Relaxed point defects in Ti9C2N4 (P-3c1)

Each is one defect in a periodic cell, named by the atoms that it adds and removes. Nearby atoms may have rearranged, and its site needn't be the most stable one. Unless it was free, the lattice is the bulk crystal's, which may come from another functional.

Sn in place of one Ti atom (C12N24SnTi53), relaxed in r2SCAN:
90
Lattice="-7.8164 -4.5128 0 7.8164 -4.5128 0 0 0 14.5261" pbc="T T T"
N -5.206 -3.044 0.114
N -0.01 -3.045 0.096
N 5.23 -3.033 0.082
Ti 3.44 -3.059 1.125
Ti 0.857 -7.496 1.24
Ti -1.662 -6.067 1.198
Ti 3.546 -6.078 1.217
Ti -4.388 -4.645 1.195
Ti 0.81 -4.602 1.22
Ti 5.99 -4.598 1.195
Ti -1.759 -2.973 1.222
Ti 0.93 -1.572 1.168
C -2.615 -4.55 2.298
C 2.607 -4.565 2.301
C -0.045 -0.033 2.252
N 2.706 -1.697 2.367
N 0.007 -6.042 2.532
N -2.605 -1.525 2.528
Ti -0.842 -7.559 3.636
Ti -3.483 -5.971 3.645
Sn -6.021 -4.513 3.632
Ti -0.914 -4.513 3.632
Ti 4.316 -4.513 3.632
Ti -3.483 -3.054 3.618
Ti 1.756 -3.069 3.582
Ti -0.842 -1.466 3.627
Ti 1.756 -5.957 3.681
N -2.605 -7.5 4.735
N 0.007 -2.983 4.731
N 2.706 -7.329 4.896
C -0.045 -8.993 5.011
C -2.615 -4.476 4.965
C 2.607 -4.46 4.962
Ti -1.759 -6.052 6.042
Ti 0.81 -4.424 6.043
Ti 3.546 -2.948 6.046
Ti 0.857 -1.529 6.023
Ti 0.93 -7.454 6.095
Ti 3.44 -5.966 6.138
Ti -4.388 -4.381 6.068
Ti 5.99 -4.428 6.069
Ti -1.662 -2.959 6.065
N -5.206 -5.982 7.149
N -0.01 -5.98 7.167
N 5.23 -5.993 7.181
N -2.609 -7.478 7.375
N 2.599 -7.491 7.426
N 0.006 -2.983 7.368
Ti -0.855 -7.431 8.484
Ti -3.553 -6.016 8.481
Ti 1.661 -6.019 8.497
Ti -6.03 -4.547 8.489
Ti -0.816 -4.541 8.484
Ti 4.396 -4.537 8.493
Ti -3.453 -2.917 8.495
Ti 1.761 -2.922 8.472
Ti -0.931 -1.509 8.486
C -0.002 -9.012 9.569
C -2.606 -4.506 9.568
C 2.601 -4.5 9.572
N -5.216 -6.011 9.782
N -0.008 -6.008 9.789
N 5.21 -6.008 9.794
Ti 0.844 -7.554 10.9
Ti -1.76 -5.983 10.892
Ti 3.449 -5.985 10.897
Ti -4.308 -4.513 10.895
Ti 0.905 -4.513 10.895
Ti 6.118 -4.513 10.895
Ti -1.76 -3.043 10.897
Ti 3.449 -3.041 10.892
Ti 0.844 -1.472 10.89
N -5.216 -3.014 12.007
N -0.008 -3.017 12
N 5.21 -3.018 11.995
C -2.606 -4.52 12.221
C 2.601 -4.525 12.217
C -0.002 -0.014 12.22
Ti -0.931 -7.517 13.303
Ti -3.453 -6.109 13.294
Ti 1.761 -6.103 13.317
Ti -6.03 -4.478 13.3
Ti -0.816 -4.484 13.305
Ti 4.396 -4.489 13.296
Ti -3.553 -3.01 13.308
Ti 1.661 -3.007 13.292
Ti -0.855 -1.594 13.305
N 0.006 -6.042 14.421
N -2.609 -1.548 14.414
N 2.599 -1.535 14.363

Sn in place of one C atom (C11N24SnTi54), relaxed in r2SCAN:
90
Lattice="-7.8164 -4.5128 0 7.8164 -4.5128 0 0 0 14.5261" pbc="T T T"
N -2.633 -7.468 0.052
N -0.032 -3.059 0.052
N -5.151 -3.011 0.052
Ti 1.098 -7.022 1.166
Ti -1.651 -6.041 1.235
Ti 3.49 -6.006 1.211
Ti -4.406 -4.575 1.235
Ti 5.533 -4.564 1.166
Ti 0.87 -4.533 1.211
Ti 3.456 -3 1.211
Ti -1.759 -2.923 1.235
Ti 1.186 -1.952 1.166
Sn 0 0 1.8
C -2.605 -4.513 2.285
C 2.605 -4.513 2.36
N 5.126 -6.044 2.56
N 0.019 -5.93 2.56
N 2.672 -1.564 2.56
Ti -3.428 -5.98 3.662
Ti 1.768 -5.967 3.686
Ti -0.924 -4.491 3.662
Ti 4.283 -4.511 3.686
Ti -3.465 -3.067 3.662
Ti 1.765 -3.061 3.686
Ti -0.875 -7.425 3.756
Ti -5.992 -4.555 3.756
Ti -0.949 -1.559 3.756
N 2.613 -7.505 4.779
N 0.011 -3.023 4.779
N 5.193 -3.01 4.779
C 0 0 4.891
C -2.605 -4.513 4.995
C 2.605 -4.513 4.999
Ti 0.933 -7.514 6.072
Ti -1.751 -6.083 6.077
Ti 3.461 -6.087 6.081
Ti -4.393 -4.468 6.077
Ti 0.815 -4.467 6.081
Ti 6.041 -4.46 6.072
Ti -1.673 -2.987 6.077
Ti 3.541 -2.985 6.081
Ti 0.842 -1.564 6.072
N -5.211 -6.014 7.174
N -0.003 -6.018 7.174
N -2.603 -1.506 7.174
N -5.212 -3.01 7.387
N -0.001 -3.007 7.387
N 5.213 -3.009 7.387
Ti -0.847 -7.453 8.486
Ti -3.543 -6.041 8.493
Ti 1.668 -6.041 8.486
Ti -6.031 -4.566 8.486
Ti -0.813 -4.561 8.493
Ti 4.397 -4.561 8.486
Ti -3.46 -2.937 8.493
Ti 1.751 -2.937 8.486
Ti -0.939 -1.52 8.486
C -2.605 -4.513 9.562
C 2.605 -4.513 9.557
C 0 0 9.58
N 0 -6.023 9.786
N -2.601 -1.501 9.786
N 2.601 -1.502 9.786
Ti 0.84 -7.558 10.904
Ti -1.754 -5.985 10.886
Ti 3.452 -5.992 10.868
Ti -4.306 -4.514 10.886
Ti 0.901 -4.506 10.868
Ti 6.126 -4.519 10.904
Ti -1.756 -3.04 10.886
Ti 3.463 -3.04 10.868
Ti 0.851 -1.461 10.904
N -2.599 -7.519 11.983
N -5.212 -3.015 11.983
N -0.005 -3.004 11.983
C -2.605 -4.513 12.204
C 2.605 -4.513 12.169
C 0 0 12.256
Ti 1.762 -6.072 13.238
Ti 4.378 -4.464 13.238
Ti 1.677 -3.003 13.238
Ti -0.946 -7.495 13.313
Ti -3.467 -6.085 13.279
Ti -6.018 -4.459 13.313
Ti -0.814 -4.473 13.279
Ti -3.536 -2.981 13.279
Ti -0.852 -1.585 13.313
N -5.163 -6.024 14.386
N -0.018 -5.972 14.386
N -2.635 -1.543 14.386

Sn in place of one N atom (C12N23SnTi54), relaxed in r2SCAN:
90
Lattice="-7.8164 -4.5128 0 7.8164 -4.5128 0 0 0 14.5261" pbc="T T T"
N -2.598 -7.516 0.11
N 2.602 -7.518 0.11
N 0.004 -3.013 0.11
Ti 0.86 -7.438 1.237
Ti -1.657 -6.047 1.237
Ti 3.545 -6.038 1.212
Ti -4.385 -4.56 1.193
Ti 0.806 -4.562 1.237
Ti 6.029 -4.559 1.212
Ti -1.748 -2.937 1.212
Ti 3.457 -2.944 1.193
Ti 0.936 -1.518 1.193
C -0.005 -9.018 2.289
C -2.594 -4.507 2.289
C 2.607 -4.521 2.289
N -5.208 -6.016 2.472
N -2.603 -1.503 2.504
N 0.003 -6.016 2.568
Ti -0.848 -7.565 3.646
Ti -3.471 -5.98 3.566
Ti 1.77 -5.978 3.646
Ti -6.108 -4.529 3.566
Ti -0.914 -4.504 3.646
Ti 4.323 -4.495 3.594
Ti -3.474 -3.034 3.594
Ti 1.77 -3.026 3.566
Ti -0.841 -1.492 3.594
N -5.172 -3.02 4.715
N -0.004 -2.969 4.715
N 5.184 -3.031 4.715
C 2.687 -4.522 4.892
C -2.632 -4.437 4.892
C -0.047 -0.061 4.892
Ti 1.192 -7.99 6.046
Ti -2.301 -6.059 6.046
Ti -4.378 -4.534 6.041
Ti 1.118 -3.998 6.047
Ti 3.475 -2.961 6.042
Ti 0.911 -1.524 6.041
Ti 3.442 -6.107 6.057
Ti 6.019 -4.435 6.057
Ti -1.637 -2.991 6.057
Sn 0.003 -6.015 6.486
N -2.603 -1.503 7.13
N -5.208 -6.015 7.22
N -5.116 -3.083 7.415
N 5.102 -3.049 7.415
N 0.022 -2.889 7.415
Ti -3.559 -6.042 8.537
Ti -6.009 -4.574 8.538
Ti 4.368 -4.594 8.503
Ti -3.411 -2.946 8.502
Ti 1.76 -2.917 8.538
Ti -0.949 -1.482 8.503
Ti -0.931 -7.524 8.574
Ti 1.776 -6.07 8.574
Ti -0.837 -4.452 8.574
C -7.798 -4.522 9.611
C -2.62 -4.519 9.611
C 2.609 -4.493 9.611
N 0.003 -6.016 9.719
N -5.208 -6.016 9.828
N -2.603 -1.503 9.81
Ti 0.841 -7.547 10.923
Ti -1.742 -5.976 10.923
Ti 3.458 -5.989 10.921
Ti -4.302 -4.51 10.938
Ti 0.91 -4.524 10.923
Ti 6.114 -4.508 10.921
Ti -1.748 -3.036 10.92
Ti 3.459 -3.041 10.938
Ti 0.851 -1.471 10.938
N -2.599 -7.52 12.023
N 2.606 -7.517 12.023
N 0.001 -3.01 12.023
C -0.001 -9.021 12.242
C -2.598 -4.51 12.242
C 2.607 -4.516 12.242
Ti -0.938 -7.495 13.321
Ti -3.454 -6.084 13.319
Ti 1.754 -6.091 13.321
Ti -6.026 -4.462 13.319
Ti -0.808 -4.462 13.321
Ti 4.396 -4.461 13.324
Ti -3.54 -2.988 13.324
Ti 1.672 -2.987 13.319
Ti -0.848 -1.572 13.324
N -5.208 -6.016 14.412
N 0.003 -6.016 14.444
N -2.603 -1.503 14.419

Pd in place of one Ti atom (C12N24PdTi53), relaxed in r2SCAN:
90
Lattice="-7.8164 -4.5128 0 7.8164 -4.5128 0 0 0 14.5261" pbc="T T T"
N -2.597 -7.515 0.105
N 2.611 -7.516 0.103
N 0.006 -3.003 0.112
Ti 0.857 -7.444 1.218
Ti -1.665 -6.029 1.216
Ti 3.547 -6.035 1.216
Ti -4.392 -4.557 1.217
Ti 0.817 -4.558 1.215
Ti 6.028 -4.559 1.218
Ti -1.751 -2.932 1.22
Ti 3.465 -2.931 1.216
Ti 0.94 -1.516 1.217
C 0.002 -9.017 2.306
C -2.605 -4.504 2.305
C 2.605 -4.506 2.296
N -5.211 -6.006 2.52
N -0.003 -6.01 2.518
N 5.211 -6.014 2.522
Ti -0.846 -7.55 3.634
Ti -3.454 -5.977 3.627
Ti 1.753 -5.982 3.622
Ti -6.122 -4.506 3.636
Ti -0.911 -4.505 3.632
Ti 4.3 -4.506 3.62
Ti -3.453 -3.037 3.637
Ti 1.754 -3.03 3.621
Ti -0.853 -1.454 3.633
N -5.208 -3.006 4.749
N -0.021 -2.983 4.734
N 5.205 -3.005 4.719
C 2.598 -4.524 4.94
C -0.009 -9.014 4.98
C -2.598 -4.52 4.971
Ti 0.928 -7.474 6.041
Ti -1.74 -6.11 6.042
Ti 3.458 -6.077 6.032
Ti 0.815 -4.404 6.014
Ti 5.999 -4.448 6.046
Ti 3.492 -2.964 5.988
Ti 0.84 -1.565 6.043
Ti -4.392 -4.451 6.054
Ti -1.688 -2.978 6.054
N 0.075 -5.95 7.082
N 5.205 -5.998 7.169
N 2.598 -1.504 7.155
N 5.11 -3.012 7.307
N 2.561 -7.51 7.384
N -0.019 -3.025 7.371
Pd -0.931 -7.716 8.483
Ti -3.543 -6.056 8.463
Ti 1.601 -6.068 8.487
Ti -6.031 -4.587 8.486
Ti -0.815 -4.644 8.479
Ti 4.384 -4.545 8.475
Ti 1.745 -2.957 8.479
Ti -3.473 -2.949 8.482
Ti -0.925 -1.547 8.484
C -2.581 -4.536 9.552
C 2.604 -4.532 9.56
C 0.041 -0.081 9.623
N -2.593 -1.503 9.776
N 2.612 -1.51 9.778
N 0.015 -5.907 9.858
Ti 0.828 -7.547 10.902
Ti -1.731 -5.98 10.905
Ti 3.465 -5.984 10.888
Ti -4.296 -4.507 10.886
Ti 0.96 -4.478 10.929
Ti 6.127 -4.543 10.921
Ti -1.751 -3.04 10.908
Ti 3.468 -3.043 10.893
Ti 0.878 -1.489 10.932
N -2.599 -7.519 11.993
N 2.604 -7.518 11.994
N 0.001 -3.015 12.02
C -7.808 -4.516 12.248
C -2.604 -4.51 12.215
C 2.639 -4.518 12.237
Ti -0.935 -7.491 13.305
Ti -3.447 -6.084 13.31
Ti 1.76 -6.088 13.307
Ti -6.019 -4.46 13.304
Ti -0.811 -4.465 13.318
Ti 4.415 -4.455 13.308
Ti -3.535 -2.985 13.304
Ti 1.682 -2.986 13.321
Ti -0.848 -1.573 13.313
N -5.203 -6.011 14.42
N 0.008 -6.017 14.423
N 5.212 -6.015 14.423

Pd in place of one C atom (C11N24PdTi54), relaxed in r2SCAN:
90
Lattice="-7.8164 -4.5128 0 7.8164 -4.5128 0 0 0 14.5261" pbc="T T T"
N -2.645 -7.485 0.074
N -0.012 -3.06 0.074
N -5.16 -2.993 0.074
Ti 1.066 -7.086 1.204
Ti -1.652 -6.035 1.225
Ti 3.503 -6.027 1.242
Ti -4.4 -4.578 1.225
Ti 5.604 -4.56 1.204
Ti 0.845 -4.533 1.242
Ti 3.469 -2.978 1.242
Ti -1.765 -2.926 1.225
Ti 1.147 -1.893 1.204
Pd 0 0 1.411
C -2.605 -4.513 2.295
C 2.605 -4.513 2.366
N 0.005 -5.965 2.564
N 5.164 -6.039 2.564
N 2.648 -1.534 2.564
Ti -0.859 -7.497 3.688
Ti -3.429 -5.981 3.658
Ti 1.755 -5.964 3.695
Ti -6.064 -4.533 3.688
Ti -0.922 -4.492 3.658
Ti 4.288 -4.524 3.695
Ti -3.465 -3.066 3.658
Ti 1.774 -3.051 3.695
Ti -0.894 -1.508 3.688
N 2.602 -7.52 4.765
N 0.003 -3.006 4.765
N 5.211 -3.012 4.765
C 0 0 4.877
C -2.605 -4.513 4.987
C 2.605 -4.513 5.015
Ti 0.937 -7.512 6.065
Ti -1.746 -6.089 6.06
Ti 3.461 -6.092 6.079
Ti -4.4 -4.469 6.06
Ti 0.81 -4.465 6.079
Ti 6.037 -4.458 6.065
Ti -1.67 -2.98 6.06
Ti 3.545 -2.982 6.079
Ti 0.842 -1.568 6.065
N 0.001 -6.02 7.173
N 5.213 -6.015 7.173
N 2.603 -1.504 7.173
N -2.601 -7.52 7.383
N -5.212 -3.013 7.383
N -0.004 -3.006 7.383
Ti -0.847 -7.453 8.488
Ti -3.544 -6.039 8.49
Ti 1.667 -6.044 8.493
Ti -6.031 -4.566 8.488
Ti -0.814 -4.562 8.49
Ti 4.4 -4.56 8.493
Ti -3.458 -2.937 8.49
Ti 1.749 -2.935 8.493
Ti -0.938 -1.52 8.488
C -2.605 -4.513 9.565
C 2.605 -4.513 9.567
C 0 0 9.58
N -5.214 -6.013 9.791
N -0.002 -6.022 9.791
N -2.601 -1.503 9.791
Ti 0.844 -7.559 10.906
Ti -1.757 -5.985 10.893
Ti 3.455 -5.989 10.881
Ti -4.304 -4.512 10.893
Ti 0.902 -4.51 10.881
Ti 6.124 -4.515 10.906
Ti -1.755 -3.042 10.893
Ti 3.459 -3.039 10.881
Ti 0.848 -1.465 10.906
N -2.591 -7.518 11.999
N -5.215 -3.023 11.999
N -0.011 -2.997 11.999
C -2.605 -4.513 12.207
C 2.605 -4.513 12.199
C 0 0 12.249
Ti 1.745 -6.08 13.246
Ti 4.393 -4.474 13.246
Ti 1.678 -2.984 13.246
Ti -3.455 -6.087 13.295
Ti -0.818 -4.462 13.295
Ti -3.544 -2.99 13.295
Ti -0.933 -7.52 13.356
Ti -6.046 -4.457 13.356
Ti -0.837 -1.561 13.356
N -5.167 -6.04 14.406
N -0.002 -5.968 14.406
N -2.647 -1.531 14.406

Pd in place of one N atom (C12N23PdTi54), relaxed in r2SCAN:
90
Lattice="-7.8164 -4.5128 0 7.8164 -4.5128 0 0 0 14.5261" pbc="T T T"
N -2.597 -7.518 0.113
N 2.604 -7.516 0.113
N 0.001 -3.012 0.113
Ti 0.858 -7.442 1.234
Ti -1.66 -6.043 1.234
Ti 3.547 -6.035 1.216
Ti -4.385 -4.559 1.199
Ti 0.81 -4.562 1.234
Ti 6.03 -4.562 1.216
Ti -1.752 -2.936 1.216
Ti 3.458 -2.944 1.199
Ti 0.935 -1.518 1.199
C -0.007 -9.014 2.298
C -2.589 -4.508 2.298
C 2.605 -4.525 2.298
N -5.208 -6.016 2.486
N -2.603 -1.503 2.505
N 0.003 -6.015 2.558
Ti -3.467 -5.987 3.574
Ti -6.103 -4.522 3.574
Ti 4.315 -4.503 3.604
Ti -3.462 -3.037 3.604
Ti 1.763 -3.025 3.574
Ti -0.844 -1.48 3.604
Ti -0.839 -7.551 3.671
Ti 1.754 -5.977 3.672
Ti -0.905 -4.518 3.672
N -5.173 -3.028 4.721
N 0.004 -2.967 4.722
N 5.179 -3.026 4.721
C -2.627 -4.455 4.908
C 2.67 -4.518 4.908
C -0.034 -0.048 4.908
Ti 1.148 -7.889 6.045
Ti -2.192 -6.071 6.045
Ti 6.015 -4.441 6.05
Ti 1.053 -4.087 6.045
Ti -1.639 -2.984 6.05
Ti 3.45 -6.109 6.05
Ti -4.369 -4.522 6.057
Ti 3.482 -2.975 6.057
Ti 0.895 -1.522 6.057
Pd 0.003 -6.015 6.382
N -2.603 -1.503 7.137
N -5.208 -6.015 7.215
N -5.141 -3.054 7.409
N 5.14 -3.043 7.408
N 0.009 -2.925 7.409
Ti -3.555 -6.048 8.532
Ti -6.007 -4.568 8.532
Ti 4.37 -4.595 8.495
Ti -3.411 -2.944 8.495
Ti 1.754 -2.918 8.533
Ti -0.951 -1.483 8.496
Ti -0.921 -7.487 8.561
Ti 1.739 -6.081 8.562
Ti -0.81 -4.48 8.561
C -7.801 -4.515 9.598
C -2.612 -4.521 9.598
C 2.604 -4.499 9.598
N 0.003 -6.016 9.728
N -5.208 -6.016 9.829
N -2.603 -1.503 9.802
Ti 0.84 -7.551 10.922
Ti -1.746 -5.973 10.922
Ti 3.455 -5.987 10.909
Ti -4.301 -4.507 10.931
Ti 0.914 -4.523 10.922
Ti 6.118 -4.507 10.909
Ti -1.748 -3.04 10.909
Ti 3.461 -3.043 10.931
Ti 0.848 -1.471 10.931
N -2.601 -7.518 12.024
N 2.606 -7.519 12.024
N 0.003 -3.009 12.024
C -0.002 -9.023 12.239
C -2.6 -4.507 12.239
C 2.61 -4.516 12.239
Ti -0.936 -7.496 13.324
Ti -3.451 -6.082 13.324
Ti 1.755 -6.088 13.324
Ti -6.029 -4.461 13.324
Ti -0.81 -4.462 13.324
Ti 4.398 -4.46 13.322
Ti -3.542 -2.987 13.322
Ti 1.672 -2.991 13.324
Ti -0.848 -1.574 13.322
N -5.208 -6.015 14.416
N 0.003 -6.015 14.439
N -2.603 -1.503 14.42

In in place of one Ti atom (C12InN24Ti53), relaxed in r2SCAN:
90
Lattice="-7.8164 -4.5128 0 7.8164 -4.5128 0 0 0 14.5261" pbc="T T T"
N -2.592 -7.515 0.107
N 2.622 -7.511 0.109
N 0.011 -3.002 0.118
Ti 0.862 -7.443 1.221
Ti -1.662 -6.026 1.214
Ti 3.551 -6.029 1.215
Ti -4.389 -4.553 1.218
Ti 0.821 -4.555 1.216
Ti 6.031 -4.553 1.22
Ti -1.747 -2.928 1.22
Ti 3.468 -2.928 1.217
Ti 0.946 -1.513 1.222
C 0.001 -9.016 2.302
C -2.601 -4.496 2.301
C 2.604 -4.503 2.293
N -5.213 -6.003 2.517
N -0.002 -6.004 2.517
N 5.211 -6.008 2.521
Ti -0.857 -7.542 3.62
Ti -3.459 -5.965 3.611
Ti 1.748 -5.978 3.622
Ti -6.129 -4.506 3.64
Ti -0.913 -4.501 3.633
Ti 4.291 -4.498 3.616
Ti -3.457 -3.03 3.628
Ti 1.747 -3.029 3.623
Ti -0.854 -1.451 3.632
N -2.627 -7.498 4.69
N 2.595 -7.514 4.74
N -0.018 -2.984 4.74
C 2.592 -4.519 4.935
C -0.028 -9.004 4.962
C -2.62 -4.498 4.959
Ti 0.913 -7.474 6.043
Ti -1.771 -6.078 6.006
Ti 3.433 -6.09 6.024
Ti 5.951 -4.461 6.016
Ti 0.818 -4.414 6.025
Ti -1.683 -2.972 6.047
Ti 3.458 -2.922 5.955
Ti -4.415 -4.445 6.051
Ti 0.815 -1.545 6.053
N 0.009 -5.966 7.113
N 5.177 -6.011 7.148
N 5.014 -3.019 7.232
N 2.568 -1.485 7.159
N 2.576 -7.516 7.378
N -0.017 -3.006 7.376
Ti -3.561 -6.035 8.448
In -0.909 -7.646 8.481
Ti 1.646 -6.039 8.482
Ti -6.006 -4.572 8.521
Ti -0.803 -4.594 8.483
Ti 4.386 -4.557 8.48
Ti -3.46 -2.939 8.482
Ti 1.74 -2.95 8.489
Ti -0.939 -1.52 8.475
C -2.58 -4.535 9.555
C 2.617 -4.522 9.563
C 0.087 -0.159 9.701
N -5.177 -6.035 9.789
N 0.045 -5.96 9.834
N -2.581 -1.519 9.785
Ti 0.885 -7.56 10.932
Ti -1.717 -5.982 10.902
Ti 3.481 -5.981 10.896
Ti 6.159 -4.566 10.926
Ti -4.273 -4.515 10.892
Ti 0.958 -4.492 10.927
Ti -1.739 -3.057 10.912
Ti 3.5 -3.059 10.888
Ti 0.947 -1.511 10.993
N -2.576 -7.524 12.003
N -5.183 -3.011 12.011
N 0.014 -3.025 12.03
C -2.589 -4.516 12.226
C 2.649 -4.516 12.234
C -7.781 -4.517 12.272
Ti -0.919 -7.497 13.314
Ti -3.439 -6.09 13.308
Ti 1.772 -6.084 13.313
Ti -6.001 -4.461 13.326
Ti -0.8 -4.466 13.321
Ti 4.426 -4.456 13.31
Ti -3.524 -2.985 13.308
Ti 1.69 -2.994 13.328
Ti -0.834 -1.578 13.321
N -5.193 -6.014 14.427
N 0.016 -6.018 14.425
N -2.594 -1.499 14.424

In in place of one C atom (C11InN24Ti54), relaxed in r2SCAN:
90
Lattice="-7.8164 -4.5128 0 7.8164 -4.5128 0 0 0 14.5261" pbc="T T T"
N -2.635 -7.47 0.051
N -0.03 -3.06 0.051
N -5.152 -3.009 0.051
Ti 1.084 -7.045 1.145
Ti 5.559 -4.565 1.145
Ti 1.174 -1.929 1.145
Ti -1.649 -6.05 1.239
Ti 3.491 -6.004 1.208
Ti -4.415 -4.573 1.239
Ti 0.871 -4.534 1.208
Ti 3.454 -3 1.208
Ti -1.753 -2.916 1.239
In 0 0 1.849
C -2.605 -4.513 2.284
C 2.605 -4.513 2.355
N 5.137 -6.037 2.554
N 0.019 -5.943 2.554
N 2.66 -1.558 2.554
Ti -3.431 -5.976 3.66
Ti 1.771 -5.972 3.672
Ti -0.925 -4.496 3.66
Ti 4.287 -4.506 3.672
Ti -3.46 -3.066 3.66
Ti 1.759 -3.06 3.672
Ti -0.874 -7.412 3.782
Ti -5.982 -4.563 3.782
Ti -0.96 -1.564 3.782
N 2.616 -7.502 4.78
N 0.012 -3.027 4.78
N 5.189 -3.009 4.78
C 0 0 4.898
C -2.605 -4.513 4.998
C 2.605 -4.513 4.989
Ti 0.936 -7.511 6.075
Ti -1.753 -6.082 6.08
Ti 3.462 -6.083 6.078
Ti -4.39 -4.466 6.08
Ti 0.817 -4.47 6.078
Ti 6.037 -4.46 6.075
Ti -1.673 -2.99 6.08
Ti 3.537 -2.986 6.078
Ti 0.844 -1.568 6.075
N -5.21 -6.014 7.176
N -0.003 -6.018 7.176
N -2.603 -1.506 7.176
N -5.211 -3.008 7.388
N 0.001 -3.009 7.388
N 5.211 -3.009 7.388
Ti -0.848 -7.453 8.488
Ti -3.544 -6.041 8.493
Ti 1.668 -6.041 8.487
Ti -6.03 -4.565 8.488
Ti -0.813 -4.561 8.493
Ti 4.397 -4.561 8.487
Ti -3.46 -2.936 8.493
Ti 1.751 -2.937 8.487
Ti -0.938 -1.521 8.488
C -2.605 -4.513 9.561
C 2.605 -4.513 9.558
C 0 0 9.577
N -0.001 -6.022 9.786
N -2.601 -1.502 9.786
N 2.601 -1.501 9.786
Ti 0.842 -7.558 10.899
Ti -1.755 -5.984 10.885
Ti 3.452 -5.992 10.868
Ti -4.305 -4.514 10.885
Ti 0.901 -4.506 10.868
Ti 6.125 -4.517 10.899
Ti -1.757 -3.041 10.885
Ti 3.464 -3.04 10.868
Ti 0.85 -1.463 10.899
N -2.596 -7.519 11.983
N -5.214 -3.017 11.983
N -0.006 -3.002 11.983
C -2.605 -4.513 12.204
C 2.605 -4.513 12.168
C 0 0 12.249
Ti 1.76 -6.07 13.238
Ti 4.377 -4.467 13.238
Ti 1.68 -3.002 13.238
Ti -0.945 -7.5 13.313
Ti -3.464 -6.086 13.28
Ti -6.023 -4.457 13.313
Ti -0.814 -4.469 13.28
Ti -3.539 -2.983 13.28
Ti -0.849 -1.581 13.313
N -5.157 -6.021 14.382
N -0.024 -5.969 14.382
N -2.635 -1.549 14.382

In in place of one N atom (C12InN23Ti54), relaxed in r2SCAN:
90
Lattice="-7.8164 -4.5128 0 7.8164 -4.5128 0 0 0 14.5261" pbc="T T T"
N -2.6 -7.518 0.109
N 2.6 -7.518 0.109
N 0 -3.015 0.109
Ti 0.857 -7.44 1.232
Ti -1.661 -6.047 1.232
Ti 3.543 -6.039 1.211
Ti -4.387 -4.561 1.192
Ti 0.804 -4.563 1.232
Ti 6.026 -4.561 1.211
Ti -1.752 -2.938 1.211
Ti 3.454 -2.946 1.192
Ti 0.933 -1.519 1.192
C -0.008 -9.019 2.288
C -2.596 -4.509 2.288
C 2.604 -4.523 2.288
N -2.605 -1.504 2.502
N 2.605 -1.504 2.47
N 0 -6.017 2.562
Ti -0.85 -7.564 3.643
Ti -3.474 -5.983 3.566
Ti 1.765 -5.979 3.643
Ti -6.109 -4.53 3.566
Ti -0.915 -4.508 3.643
Ti 4.318 -4.499 3.595
Ti -3.474 -3.036 3.595
Ti 1.766 -3.026 3.566
Ti -0.845 -1.49 3.595
N -5.172 -3.02 4.709
N -0.009 -2.969 4.709
N 5.181 -3.036 4.709
C 2.68 -4.524 4.89
C -2.634 -4.443 4.89
C -0.047 -0.059 4.89
Ti 1.18 -7.968 6.031
Ti -2.28 -6.064 6.031
Ti -4.381 -4.538 6.039
Ti 1.1 -4.019 6.031
Ti 3.472 -2.963 6.039
Ti 0.909 -1.525 6.039
Ti 3.433 -6.107 6.056
Ti 6.022 -4.432 6.056
Ti -1.638 -2.999 6.056
In 0 -6.017 6.533
N -2.605 -1.504 7.129
N 2.605 -1.504 7.215
N -5.126 -3.081 7.409
N 5.105 -3.046 7.409
N 0.02 -2.898 7.409
Ti -3.56 -6.041 8.527
Ti -6.016 -4.576 8.527
Ti 4.369 -4.596 8.5
Ti -3.415 -2.944 8.5
Ti 1.76 -2.922 8.527
Ti -0.954 -1.486 8.5
Ti -0.946 -7.529 8.595
Ti 1.783 -6.08 8.595
Ti -0.837 -4.442 8.595
C -2.626 -4.52 9.611
C 2.609 -4.491 9.611
C 0.017 -0.014 9.611
N 0 -6.017 9.725
N -2.605 -1.504 9.811
N 2.605 -1.504 9.821
Ti 0.838 -7.551 10.926
Ti -1.748 -5.976 10.926
Ti 3.457 -5.99 10.92
Ti -4.308 -4.511 10.935
Ti 0.91 -4.524 10.926
Ti 6.112 -4.511 10.92
Ti -1.752 -3.037 10.92
Ti 3.458 -3.04 10.935
Ti 0.85 -1.475 10.935
N -2.602 -7.521 12.024
N 2.604 -7.519 12.024
N -0.002 -3.011 12.024
C -2.603 -4.511 12.242
C 2.606 -4.516 12.242
C 7.813 -4.512 12.242
Ti -0.939 -7.497 13.321
Ti -3.457 -6.085 13.319
Ti 1.752 -6.091 13.321
Ti -6.029 -4.464 13.319
Ti -0.812 -4.463 13.321
Ti 4.394 -4.461 13.324
Ti -3.544 -2.99 13.324
Ti 1.669 -2.989 13.319
Ti -0.85 -1.575 13.324
N 0 -6.017 14.439
N -2.605 -1.504 14.417
N 2.605 -1.504 14.411
